Relaxed structures: amorphous Ta57Al22Hf21 oxide

A learned potential made each cell by melting and quenching, and DFT then relaxed it at 0 K.

A cell of the glass, with its volume free (Al7Hf7O67Ta17), relaxed in r2SCAN+rVV10:
98
Lattice="10.656 0 0 0 10.656 0 0 0 10.656" pbc="T T T"
O 9.504 8.575 0.033
Ta 7.045 1.5 0.11
O 7.522 3.27 0.086
O 5.095 1.621 0.211
O 5.427 6.471 0.196
Hf 5.624 8.555 0.197
O 1.93 7.947 0.291
O 2.04 1.929 0.417
O 0.736 5.778 0.775
O 8.452 5.713 0.893
Ta 9.9 7.014 1.057
O 7.214 9.041 1.155
O 4.27 4.132 1.347
O 10.382 1.704 1.497
O 4.329 8.165 1.836
O 7.379 1.142 1.9
Ta 4.773 5.792 1.975
O 2.687 6.253 2.22
Ta 2.468 8.27 2.209
Ta 1.657 1.742 2.322
O 1.689 10.112 2.264
Al 1.223 5.233 2.528
O 6.467 5.412 2.554
O 0.373 7.836 2.562
O 1.604 3.545 2.665
Al 8.205 5.18 2.674
O 10.071 5.467 2.672
O 8.666 7.342 2.798
Al 7.873 8.944 2.754
Hf 8.97 1.539 3.027
O 3.378 1.434 3.054
O 9.164 10.114 3.136
O 8.379 3.487 3.217
O 6.417 8.629 3.657
O 0.473 1.242 3.873
O 4.498 6.232 3.957
Hf 0.424 9.787 3.997
O 2.211 8.361 4.1
O 4.523 3.456 4.265
O 1.026 5.733 4.359
Ta 9.943 6.651 4.375
O 8.53 5.448 4.645
O 6.005 0.743 4.681
Ta 4.253 1.631 4.776
O 8.182 1.824 4.945
O 3.966 10.146 4.881
Al 8.04 3.657 5.075
O 9.903 8.449 5.119
Ta 5.764 9.43 5.18
Ta 4.699 5.048 5.342
O 6.488 4.398 5.585
O 7.627 9.847 5.625
O 10.018 0.281 5.84
O 1.51 10.075 5.757
O 2.72 1.704 5.873
O 0.421 3.352 5.938
O 2.994 4.427 6.024
O 4.754 8.033 6.02
Ta 2.91 8.675 5.971
Ta 0.841 1.441 6.241
Ta 1.289 5.061 6.22
O 2.212 7.005 6.329
O 10.217 6.253 6.377
Ta 7.168 1.113 6.535
O 5.351 2.208 6.47
Al 9.132 9.557 6.456
O 8.002 3.013 6.942
O 5.715 10.384 7.068
O 5.003 5.464 7.265
Hf 6.216 3.719 7.648
O 3.141 9.646 7.744
O 8.292 0.007 7.793
O 9.282 8.481 7.878
O 0.643 1.486 8.036
Al 10.311 7.046 7.97
O 1.117 5.295 8.104
O 1.152 7.812 8.548
O 6.469 1.807 8.569
Hf 4.808 0.412 8.698
O 7.069 5.259 8.733
O 3.482 1.869 8.829
Al 5.162 5.833 9.091
O 3.518 6.678 9.231
O 6.922 8.073 9.276
O 4.916 4.058 9.358
Ta 2.208 9.156 9.395
Ta 8.247 9.407 9.41
O 9.924 6.308 9.541
O 10.035 3.35 9.607
Ta 1.805 6.047 9.726
Hf 8.629 4.697 9.821
O 0.988 10.385 9.833
O 6.451 10.36 9.857
Hf 0.048 1.594 10.085
O 2.405 4.358 10.123
O 4 9.666 10.118
O 8.805 0.621 10.199
Ta 3.724 2.95 10.38

A cell of the glass, with its volume free (Al7Hf7O67Ta17), relaxed in r2SCAN+rVV10:
98
Lattice="10.5355 0 0 0 10.5355 0 0 0 10.5355" pbc="T T T"
O 0.519 5.24 0.421
Al 0.214 8.721 0.523
O 10.34 2.558 0.863
O 1.802 10.429 0.886
Hf 7.902 7.69 1.102
Hf 6.828 3.84 1.168
O 3.895 7.461 1.221
O 4.54 10.088 1.167
O 8.118 0.793 1.32
Al 6.21 0.387 1.422
Ta 1.263 3.694 1.404
O 5.634 2.195 1.47
Ta 2.908 9.147 1.673
O 2.445 2.297 1.836
O 1.188 8.058 1.893
O 7.041 9.278 1.904
O 9.464 9.026 1.966
O 3.022 4.835 2.081
Ta 4.49 6.124 2.38
O 6.592 6.563 2.369
O 9.217 6.574 2.366
O 5.443 4.394 2.612
Hf 4.043 2.923 2.764
O 8.066 4.213 2.848
O 0.37 3.796 3.226
Ta 8.365 10.375 3.206
O 6.394 0.542 3.258
Ta 10.458 7.799 3.366
O 3.118 9.421 3.436
O 9.149 1.487 3.456
Al 7.911 5.994 3.493
O 0.972 6.239 3.628
Al 9.272 3.191 3.684
O 4.081 6.906 3.992
O 4.156 1.5 4.187
O 10.107 9.671 4.156
O 2.832 3.605 4.429
O 8.711 7.584 4.43
Al 3.373 8.344 4.854
Ta 1.169 4.902 4.953
O 1.483 8.36 4.989
Ta 5.778 0.674 5.112
O 7.677 10.292 5.091
O 1.791 0.723 5.248
O 6.589 2.395 5.158
O 7.593 5.725 5.293
O 8.968 3.528 5.41
O 5.312 4.625 5.391
O 4.888 9.405 5.353
Ta 2.903 2.186 5.776
Ta 0.631 9.897 5.817
O 2.453 5.729 5.925
O 10.271 5.877 5.927
O 0.963 3.22 6.006
Ta 6.997 4 6.049
Ta 8.826 7.055 6.355
O 9.789 0.659 6.497
O 4.454 1.396 6.551
O 3.58 7.767 6.619
O 9.748 8.714 6.701
Hf 4.264 5.557 6.814
O 7.409 8.451 6.941
Al 8.305 10.07 6.873
O 6.458 0.226 7.16
Hf 9.958 2.652 7.155
O 3.419 3.716 7.205
Hf 5.416 8.761 7.223
O 7.846 2.698 7.429
O 1.575 9.518 7.551
O 2.116 1.664 7.691
O 6.178 4.54 7.749
O 5.662 6.841 7.692
O 8.377 6.187 8.058
O 0.683 6.745 8.345
Ta 2.342 7.64 8.34
O 10.061 4.187 8.46
Ta 6.732 1.622 8.622
O 8.351 0.452 8.718
O 3.335 6.142 8.678
Ta 3.285 2.718 8.846
O 4.174 9.036 8.799
O 0.061 1.695 8.956
O 5.17 2.601 9.071
Hf 1.439 0.19 9.23
Ta 6.661 5.925 9.176
Ta 9.985 5.731 9.512
O 3.305 0.92 9.671
O 1.778 8.554 9.943
O 6.149 0.326 10.018
O 6.696 7.612 10.003
Al 4.532 10.261 9.963
O 7.707 2.595 10.09
O 2.287 3.548 10.125
O 10.212 10.184 10.251
Ta 9.24 1.312 10.375
O 8.162 5.31 10.437
O 9.589 7.558 10.356
O 5.658 5.001 10.533

A cell of the glass, with its volume free (Al7Hf7O67Ta17), relaxed in r2SCAN+rVV10:
98
Lattice="10.7673 0 0 0 10.7673 0 0 0 10.7673" pbc="T T T"
Hf 9.162 5.049 0.02
O 2.106 5.502 0.091
Hf 3.887 4.596 0.409
O 1.915 8.242 0.375
Al 5.585 10.704 0.456
O 6.143 1.83 0.643
O 10.474 6.544 0.591
Ta 6.395 7.303 0.568
O 9.174 9.434 0.803
Ta 7.959 2.318 1.039
O 5.359 8.933 0.951
O 7.913 6.08 1.294
O 0.728 1.744 1.389
O 8.932 3.852 1.718
Ta 1.766 6.865 1.673
O 3.549 1.063 1.786
O 3.648 6.182 1.888
Hf 9.278 7.784 1.895
O 4.264 3.577 2.029
O 5.796 0.204 2.264
O 7.336 8.197 2.259
O 8.351 1.047 2.478
O 0.408 8.085 2.515
Ta 1.872 0.944 2.582
Ta 5.128 2.04 2.628
O 6.791 3.171 2.713
Al 6.134 9.346 2.734
O 1.004 5.464 2.806
O 5.969 5.948 2.866
Ta 7.606 4.962 3.086
O 2.555 7.621 3.413
O 9.216 6.141 3.461
O 2.05 10.08 3.553
O 2.175 2.361 3.73
Ta 4.312 6.737 3.681
O 4.893 8.621 3.715
O 10.723 0.931 3.876
O 9.68 9.185 3.885
Ta 8.784 0.117 4.065
O 10.044 3.614 4.133
Ta 0.89 8.767 4.292
O 7.038 9.939 4.288
O 4.76 1.825 4.442
Ta 0.048 5.479 4.509
Ta 0.579 2.536 4.831
O 3.708 5.423 4.818
O 7.338 4.824 4.891
O 0.843 7.103 5.187
O 1.454 4.214 5.437
O 5.727 7.03 5.448
O 8.582 1.027 5.639
Hf 5.621 9.058 5.642
O 2.34 0.842 5.945
Al 4.033 1.344 5.955
O 0.457 9.746 5.958
O 9.833 5.405 6.106
O 3.551 8.615 6.121
Al 6.408 5.601 6.166
O 0.039 1.901 6.532
O 5.011 0.06 6.644
Hf 3.306 4.593 6.608
O 5.352 4.342 6.79
O 6.896 9.177 7.144
Ta 1.114 0.225 7.227
O 3.683 2.589 7.177
Al 9.097 1.538 7.291
Al 8.985 4.896 7.457
O 3.674 6.267 7.613
O 8.491 3.171 7.654
O 7.358 5.492 7.659
Ta 3.301 8.092 7.87
O 1.805 4.457 8.098
O 8.1 0.336 8.216
O 5.923 1.77 8.325
O 1.971 9.584 8.305
Ta 6.229 10.5 8.32
Hf 6.536 3.693 8.446
O 10.362 0.823 8.482
O 4.797 8.836 8.625
O 2.055 1.35 8.654
O 1.528 7.252 8.812
O 9.811 5.598 8.854
Ta 3.84 2.009 9.099
O 10.094 8.887 9.055
Ta 0.954 5.499 9.295
O 4.749 3.73 9.474
O 4.508 0.363 9.821
Al 1.004 8.928 9.768
Ta 9.214 10.282 9.874
O 7.521 7.602 10.021
O 6.986 10.316 10.145
Hf 0.684 1.855 10.197
O 7.629 3.776 10.236
O 0.038 3.838 10.278
O 2.742 2.788 10.485
O 0.514 10.548 10.477
O 9.209 1.469 10.662
O 5.329 5.9 10.673

A cell of the glass, with its volume free (Al6Hf7O68Ta18), relaxed in r2SCAN+rVV10:
99
Lattice="10.9462 0 0 0 10.9462 0 0 0 10.9462" pbc="T T T"
O 9.965 6.903 0.145
O 0.177 0.956 0.22
Hf 10.114 2.844 0.248
O 7.546 6.602 0.185
Al 3.525 7.162 0.214
O 2.574 5.666 0.638
O 1.998 7.999 0.602
O 8.516 4.051 0.669
Al 9.668 10.678 0.659
O 8.334 9.276 0.769
O 6.053 1.935 0.874
Ta 5.903 5.556 0.911
Ta 4.245 2.325 1.246
O 10.848 4.572 1.442
Ta 9.173 5.729 1.409
O 2.054 10.448 1.35
O 4.907 4.171 1.648
O 4.711 6.999 1.642
O 2.355 3.1 1.792
O 10.61 9.426 1.77
Ta 1.802 4.856 2.031
Ta 1.515 8.813 2.135
O 8.884 0.041 2.393
O 9.833 2.417 2.423
O 7.201 5.596 2.42
O 8.947 7.392 2.497
Al 8.919 9.159 2.502
O 0.813 6.729 2.598
O 4.23 1.459 2.856
Al 4.134 6.968 3.333
O 2.942 8.246 3.337
O 3.138 5.437 3.469
O 9.566 5.359 3.52
Al 10.221 3.641 3.709
Ta 8.909 1.266 3.814
O 7.028 1.519 4.008
O 0.85 4.497 4.075
Hf 7.748 6.78 4.056
O 8.004 8.924 4.071
O 2.507 10.682 4.14
O 0.468 8.574 4.202
O 5.61 7.076 4.312
Al 3.599 1.108 4.435
Ta 0.145 6.51 4.352
O 8.631 3.246 4.516
O 10.706 2.086 4.704
O 4.841 3.589 4.659
Ta 6.68 3.233 4.919
O 2.423 2.309 5.007
O 9.418 10.783 5.016
Hf 2.952 4.224 5.194
O 7.033 5.198 5.274
O 9.522 7.173 5.302
Ta 1.632 9.636 5.364
O 4.689 0.912 5.812
O 1.423 6.272 5.766
Ta 8.889 9.117 5.875
O 4.027 5.806 6.03
O 7.284 7.802 6.226
Ta 0.73 1.914 6.301
Ta 5.875 6.499 6.325
O 2.809 8.694 6.366
O 1.498 0.209 6.5
O 6.708 2.598 6.63
O 10.851 9.103 6.683
O 1.37 3.592 6.988
Hf 2.687 6.852 7.235
O 10.244 1.45 7.387
O 3.981 3.061 7.412
O 8.44 10.077 7.361
Ta 5.268 1.563 7.502
O 4.728 7.68 7.616
O 6.165 5.348 7.729
O 4.751 10.75 8.289
O 2.935 5.25 8.434
Ta 0.093 8.751 8.544
O 7.074 1.01 8.644
O 1.285 7.36 8.574
O 9.466 7.679 8.638
Hf 8.972 0.705 8.754
Ta 5.156 9.038 8.885
O 1.849 1.601 8.995
Ta 2.029 3.491 8.98
Hf 4.841 4.499 9
O 5.465 2.577 9.188
O 9.067 2.744 9.394
O 6.906 8.689 9.387
O 1.474 9.884 9.352
O 9.819 9.88 9.813
O 0.559 3.77 10.024
Hf 7.16 2.505 10.288
O 3.413 3.505 10.258
O 4.763 6.184 10.271
Ta 8.509 8.018 10.304
O 4.059 8.703 10.274
O 6.389 4.409 10.385
Ta 1.899 0.321 10.552
O 3.607 1.005 10.929
O 8.656 1.029 10.909
